Relaxed surfaces of HgZn2S3 (Cmc21)

Miller indices refer to the conventional cell with roughly a = 11.7 Å, b = 6.8 Å, c = 6.4 Å. A slab's termination, or an adsorbate's site, needn't be the most stable one. Unless it was free, the lattice is the bulk crystal's, which may come from another functional.

A (110) slab (4 Hg, 12 S and 8 Zn atoms), relaxed in r2SCAN+rVV10:
24
Lattice="6.3807 0 0 0 6.7391 0 0 0 23.8786" pbc="T T F"
S 2.336 6.436 6.916
S 5.835 3.84 6.998
Hg 3.496 4.353 7.455
Zn 0.263 5.866 7.535
Zn 3.157 0.6 8.877
S 5.511 0.598 8.863
Zn 0.019 2.76 8.958
S 2.347 2.754 9.13
S 2.532 6.106 10.783
S 5.516 3.723 10.916
Zn 3.184 3.872 10.99
Hg 6.346 6.135 10.992
Hg 3.156 0.604 12.887
Zn 6.375 2.867 12.888
S 2.326 3.016 12.963
S 5.722 0.633 13.096
S 5.538 3.985 14.749
Zn 3.209 3.979 14.92
S 2.32 6.141 15.016
Zn 6.348 6.139 15.002
Zn 3.453 0.873 16.344
Hg 0.306 2.387 16.424
S 2.645 2.899 16.881
S 5.527 0.303 16.963

A (100) slab (4 Hg, 12 S and 8 Zn atoms), relaxed in r2SCAN+rVV10 with the first 8 atoms held:
24
Lattice="6.3807 0 0 0 6.7437 0 0 0 23.828" pbc="T T F"
S 5.57 1.045 10.827
S 2.38 5.699 10.827
Zn 3.245 1.107 10.923
Zn 0.055 5.637 10.923
S 2.585 2.114 12.905
Hg 0.056 2.186 12.905
Hg 3.247 4.558 12.905
S 5.775 4.63 12.905
S 5.832 1.466 6.913
S 2.642 5.277 6.913
Hg 3.552 0.748 7.441
Hg 0.362 5.996 7.441
Zn 0.034 2.283 9.008
Zn 3.225 4.46 9.008
S 2.378 2.295 9.128
S 5.569 4.448 9.128
S 5.54 1.039 15.008
Zn 3.198 1.134 14.959
Zn 0.007 5.61 14.959
S 2.35 5.704 15.008
Zn 0.24 2.586 16.298
Zn 3.43 4.158 16.298
S 2.392 2.241 16.805
S 5.582 4.502 16.805

A (010) slab (8 Hg, 24 S and 16 Zn atoms), relaxed in r2SCAN+rVV10:
48
Lattice="6.3807 0 0 0 11.6697 0 0 0 25.5373" pbc="T T F"
S 5.584 2.143 6.83
S 5.584 9.526 6.83
S 5.895 5.835 7.041
Zn 3.54 1.954 7.647
Zn 3.54 9.715 7.647
Hg 3.583 5.835 7.69
Hg 6.294 0 7.87
S 2.517 0 8.156
Zn 6.349 3.865 8.155
Zn 6.349 7.805 8.155
S 2.328 3.751 8.361
S 2.328 7.919 8.361
S 5.516 3.741 10.362
S 5.516 7.929 10.362
S 5.774 0 10.529
Zn 3.191 3.842 10.55
Zn 3.191 7.828 10.55
Hg 3.255 0 10.692
S 2.544 5.835 11.53
Hg 6.365 5.835 11.518
Zn 6.367 1.962 11.593
Zn 6.367 9.708 11.593
S 2.311 2.089 11.777
S 2.311 9.58 11.777
S 5.501 2.089 13.76
S 5.501 9.58 13.76
Zn 3.176 1.962 13.944
Zn 3.176 9.708 13.944
Hg 3.174 5.835 14.019
S 5.735 5.835 14.007
Hg 0.064 0 14.845
S 2.584 0 15.008
Zn 0.001 3.842 14.987
Zn 0.001 7.828 14.987
S 2.325 3.741 15.175
S 2.325 7.929 15.175
S 5.519 3.751 17.176
S 5.519 7.919 17.176
S 5.708 0 17.382
Zn 3.159 3.865 17.383
Zn 3.159 7.805 17.383
Hg 3.104 0 17.668
Hg 0.392 5.835 17.847
Zn 0.35 1.954 17.89
Zn 0.35 9.715 17.89
S 2.704 5.835 18.496
S 2.393 2.143 18.707
S 2.393 9.526 18.707

A (310) slab (8 Hg, 24 S and 16 Zn atoms), relaxed in r2SCAN+rVV10:
48
Lattice="6.3807 0 0 0 11.6778 0 0 0 25.5225" pbc="T T F"
S 2.708 4.693 6.796
S 2.403 8.925 6.832
S 2.41 0.975 7.074
Hg 0.437 4.813 7.599
Zn 0.353 8.841 7.643
Zn 0.305 0.933 7.718
Hg 3.128 6.858 8.017
Zn 3.161 2.864 8.138
Zn 3.139 10.72 8.074
S 5.517 10.703 8.112
S 5.523 2.782 8.359
S 5.716 6.942 8.36
S 2.329 3.069 10.347
S 2.548 10.567 10.356
Zn 0.005 2.961 10.539
Zn 0.025 6.809 10.601
S 2.346 6.811 10.564
Hg 0.004 10.654 10.597
Zn 3.183 4.881 11.519
S 5.515 4.87 11.508
Hg 3.158 1.022 11.594
Zn 3.177 8.707 11.59
S 5.719 1.118 11.768
S 5.504 8.6 11.77
S 2.529 4.723 13.755
S 2.314 8.919 13.752
Hg 6.349 4.819 13.929
Zn 6.368 8.813 13.933
S 2.325 0.972 14.015
Zn 6.373 0.961 14.004
Hg 3.194 6.865 14.925
Zn 3.215 10.71 14.922
Zn 3.196 2.88 14.983
S 5.537 10.708 14.959
S 5.519 2.772 15.176
S 5.738 6.953 15.166
S 2.333 3.06 17.164
S 2.526 10.578 17.162
Zn 6.352 2.978 17.385
S 2.327 6.816 17.41
Zn 6.33 6.799 17.448
Hg 6.318 10.662 17.506
Zn 3.495 4.909 17.804
Hg 3.627 1.028 17.923
Zn 3.544 8.678 17.879
S 5.6 4.866 18.449
S 5.898 1.149 18.727
S 5.593 8.594 18.691

A (100) slab (4 Hg, 12 S and 8 Zn atoms), relaxed in r2SCAN+rVV10:
24
Lattice="6.3807 0 0 0 6.7437 0 0 0 24.1298" pbc="T T F"
S 2.348 2.241 6.865
S 5.538 4.502 6.865
Zn 0.255 2.666 7.549
Zn 3.445 4.078 7.549
Hg 3.167 1.19 8.996
Hg 6.358 5.554 8.996
S 5.745 1.302 9.148
S 2.555 5.442 9.148
Zn 0.021 2.283 11.167
S 2.354 2.3 11.19
S 5.544 4.444 11.19
Zn 3.212 4.461 11.167
S 5.544 1.072 12.94
S 2.354 5.671 12.94
Zn 3.212 1.089 12.963
Zn 0.021 5.654 12.963
S 2.555 2.07 14.981
S 5.745 4.673 14.981
Hg 6.358 2.182 15.134
Hg 3.167 4.562 15.134
Zn 3.445 0.706 16.58
Zn 0.255 6.038 16.58
S 5.538 1.131 17.265
S 2.348 5.613 17.265

A (110) slab (6 Hg, 18 S and 12 Zn atoms), relaxed in r2SCAN+rVV10 with the first 16 atoms held:
36
Lattice="6.3807 0 0 0 6.7391 0 0 0 29.7175" pbc="T T F"
S 5.57 3.776 10.964
Zn 3.245 3.89 10.97
Zn 0.055 2.849 12.909
S 2.38 2.963 12.914
Hg 3.247 0.593 12.966
S 5.775 0.63 13.029
S 5.57 4.009 14.724
Zn 3.245 3.957 14.826
Zn 0.055 6.157 14.892
S 2.38 6.105 14.993
S 2.585 2.745 16.689
S 5.57 0.411 16.803
Zn 3.245 0.525 16.809
Hg 0.056 2.781 16.751
Zn 0.055 6.223 18.748
S 2.38 6.337 18.753
S 2.389 6.475 6.912
S 5.882 3.884 7.023
Hg 3.537 4.387 7.46
Zn 0.314 5.915 7.523
S 5.558 0.654 8.841
Zn 3.204 0.622 8.884
Zn 0.057 2.818 8.994
S 2.391 2.778 9.122
S 2.613 6.129 10.796
Hg 0.069 6.165 10.906
Hg 3.26 3.948 18.811
S 5.804 3.985 18.921
S 5.581 0.596 20.595
Zn 3.247 0.556 20.723
Zn 0.014 2.752 20.833
S 2.368 2.721 20.877
Zn 3.504 4.199 22.195
Hg 0.347 5.726 22.257
S 2.691 6.229 22.695
S 5.58 3.639 22.805

A (100) slab (6 Hg, 18 S and 12 Zn atoms), relaxed in r2SCAN+rVV10 with the first 18 atoms held:
36
Lattice="6.3807 0 0 0 6.7437 0 0 0 29.6628" pbc="T T F"
Zn 3.245 1.107 10.923
Zn 0.055 5.637 10.923
S 2.585 2.114 12.905
Hg 0.056 2.186 12.905
Hg 3.247 4.558 12.905
S 5.775 4.63 12.905
Zn 3.245 1.107 14.887
Zn 0.055 5.637 14.887
S 5.57 1.045 14.982
S 2.38 5.699 14.982
S 2.38 2.327 16.662
S 5.57 4.417 16.662
Zn 0.055 2.265 16.758
Zn 3.245 4.479 16.758
Hg 3.247 1.186 18.74
S 5.775 1.258 18.74
S 2.585 5.486 18.74
Hg 0.056 5.558 18.74
S 5.849 1.461 6.876
S 2.659 5.283 6.876
Hg 3.572 0.747 7.432
Hg 0.382 5.996 7.432
Zn 0.051 2.294 8.96
Zn 3.241 4.45 8.96
S 2.391 2.291 9.111
S 5.581 4.453 9.111
S 5.577 1.061 10.776
S 2.386 5.683 10.776
Zn 0.008 2.239 20.793
S 2.35 2.332 20.843
S 5.54 4.411 20.843
Zn 3.198 4.505 20.793
Zn 3.43 0.785 22.132
Zn 0.24 5.958 22.132
S 5.582 1.13 22.639
S 2.391 5.614 22.639
